Relaxed surfaces of TaNbO5 (I41md)

Miller indices refer to the conventional cell with roughly a = 3.9 Å, c = 26.0 Å. A slab's termination, or an adsorbate's site, needn't be the most stable one. Unless it was free, the lattice is the bulk crystal's, which may come from another functional.

A (001) slab (2 Nb, 10 O and 2 Ta atoms), relaxed in r2SCAN with the first 6 atoms held:
14
Lattice="3.85 0 0 0 3.85 0 0 0 26.2723" pbc="T T F"
O 0 0 11.785
Ta 0 1.925 11.812
O 1.925 1.925 12.298
O 0 1.925 13.974
O 1.925 0 14.464
Nb 1.925 1.925 14.534
O 0 0 7.64
O 1.925 1.925 7.692
Nb 0 1.925 8.032
O 0 1.925 9.912
O 1.925 1.925 16.435
Ta 1.925 1.925 18.313
O 0 1.925 18.645
O 1.925 0 18.7

A (110) slab (8 Nb, 40 O and 8 Ta atoms), relaxed in r2SCAN with the first 28 atoms held:
56
Lattice="5.4447 0 0 -2.7224 13.0481 0 0 0 27.1506" pbc="T T F"
O 2.722 0.004 11.534
Ta 2.722 1.929 11.534
O 2.722 4.091 11.534
O 0 4.581 11.534
O 2.722 8.426 11.534
O 0 8.939 11.534
Nb 0 11.175 11.534
O 1.361 1.902 12.895
O 4.084 2.415 12.895
Nb 4.084 4.651 12.895
O -1.361 6.528 12.895
Ta -1.361 8.453 12.895
O -1.361 10.615 12.895
O 1.361 11.105 12.895
O 0 0.004 14.256
Ta 0 1.929 14.256
O 0 4.091 14.256
O 2.722 4.581 14.256
O 0 8.426 14.256
O 2.722 8.939 14.256
Nb 2.722 11.175 14.256
O 4.084 1.902 15.617
O 1.361 2.415 15.617
Nb 1.361 4.651 15.617
O 1.361 6.528 15.617
Ta 1.361 8.453 15.617
O 1.361 10.615 15.617
O -1.361 11.105 15.617
O 4.045 2.218 7.536
O -1.175 10.816 7.589
O -2.67 13.042 8.537
O 2.405 9.075 8.739
Nb 3.025 11.115 8.715
Ta -0.218 1.898 8.753
O 0.312 3.998 8.755
O 1.325 6.551 9.951
O 1.564 2.457 10.104
O 1.133 10.588 10.135
Nb 1.224 4.596 10.19
Ta 1.478 8.495 10.21
O 4.219 1.889 10.297
O -1.527 11.111 10.328
O -0.166 4.587 16.822
Ta 2.84 1.971 16.941
O 2.858 8.413 16.854
O 2.495 4.064 17.015
O 0.203 8.981 17.047
Nb -0.138 11.12 16.96
O 2.686 0.027 17.199
O 3.766 2.551 18.412
Nb 4.386 4.591 18.436
Ta -1.579 8.422 18.398
O -1.049 10.522 18.395
O -1.309 6.518 18.613
O 0.186 4.292 19.561
O 2.684 8.742 19.614

A (101) slab (6 Nb, 30 O and 6 Ta atoms), relaxed in r2SCAN with the first 16 atoms held:
42
Lattice="3.85 0 0 -1.925 13.1893 0 0 0 26.7173" pbc="T T F"
O 0 1.039 11.259
O 1.925 3.689 11.65
O 1.925 8 12.286
O 0 10.143 12.602
Nb 1.925 10.213 12.612
O 1.925 12.069 12.886
Ta 0 0.784 13.167
O 1.925 1.265 13.238
O 0 2.923 13.483
Nb 1.925 3.477 13.564
O 1.925 5.334 13.838
O 0 7.212 14.115
Ta 1.925 7.239 14.119
O 1.925 9.377 14.435
O 0 0.477 15.068
O 1.925 3.127 15.459
O 0 1.373 7.389
O 0 10.555 8.369
O 1.925 8.517 8.589
Nb 1.925 10.529 8.838
Ta 0 1.171 9.108
O 1.925 12.409 9.097
O 1.925 1.832 9.355
O 0 3.518 9.449
O 1.925 5.71 9.73
Nb 1.925 3.838 9.864
Ta 1.925 7.63 10.223
O 0 7.526 10.414
O 1.925 9.952 10.619
O 1.925 7.374 16.122
O 0 9.831 16.297
Nb 1.925 9.817 16.522
Ta 0 0.388 16.857
O 1.925 11.686 17.043
O 1.925 0.634 17.265
O 0 2.356 17.363
Nb 1.925 3.06 17.623
O 1.925 4.986 17.704
Ta 1.925 6.892 17.897
O 1.925 8.899 18.134
O 0 6.87 18.369
O 1.925 2.729 19.302

A (105) slab (8 Nb, 40 O and 8 Ta atoms), relaxed in r2SCAN with the first 18 atoms held:
56
Lattice="3.85 0 0 -1.925 16.214 0 0 0 27.2677" pbc="T T F"
O 1.925 2.504 11.704
O 0 15.614 11.806
O 0 13.123 12.361
O 0 10.04 12.478
Ta 1.925 4.054 12.847
O 0 7.331 12.872
O 0 4.445 13.135
Ta 0 11.589 13.621
O 1.925 11.567 13.605
O 1.925 14.866 13.647
Nb 0 14.923 13.688
O 1.925 5.793 14.13
O 1.925 2.889 14.38
Nb 0 6.244 14.463
O 1.925 0.219 14.802
O 0 13.329 14.905
O 0 10.838 15.459
O 0 7.754 15.577
O 0 3.313 6.944
Nb 1.925 3.33 7.568
O 1.925 10.747 7.738
O 1.925 7.402 8.176
Nb 0 10.822 8.346
O 1.925 4.772 8.615
O 1.925 1.976 8.699
O 0 12.448 9.111
O 0 15.493 9.374
Ta 1.925 6.503 9.677
O 0 9.733 9.732
O 0 6.835 10.11
O 0 1.075 10.415
Nb 1.925 0.958 10.529
O 1.925 13.732 10.478
Ta 0 13.982 10.456
O 1.925 8.196 11.024
O 1.925 5.158 11.33
Nb 0 8.475 11.448
Ta 1.925 1.805 15.837
O 0 5.123 15.973
O 0 2.056 16.261
Ta 0 9.33 16.728
O 1.925 9.217 16.83
Nb 0 12.524 16.83
O 1.925 12.79 16.82
O 1.925 3.416 17.17
O 1.925 0.548 17.55
Nb 0 3.785 17.6
O 0 11.021 17.891
O 0 14.057 18.205
O 0 8.346 18.554
O 0 5.549 18.674
Ta 0 15.683 18.955
O 0 2.96 19.125
O 1.925 15.781 19.56
Ta 0 6.996 19.706
O 1.925 7.019 20.327
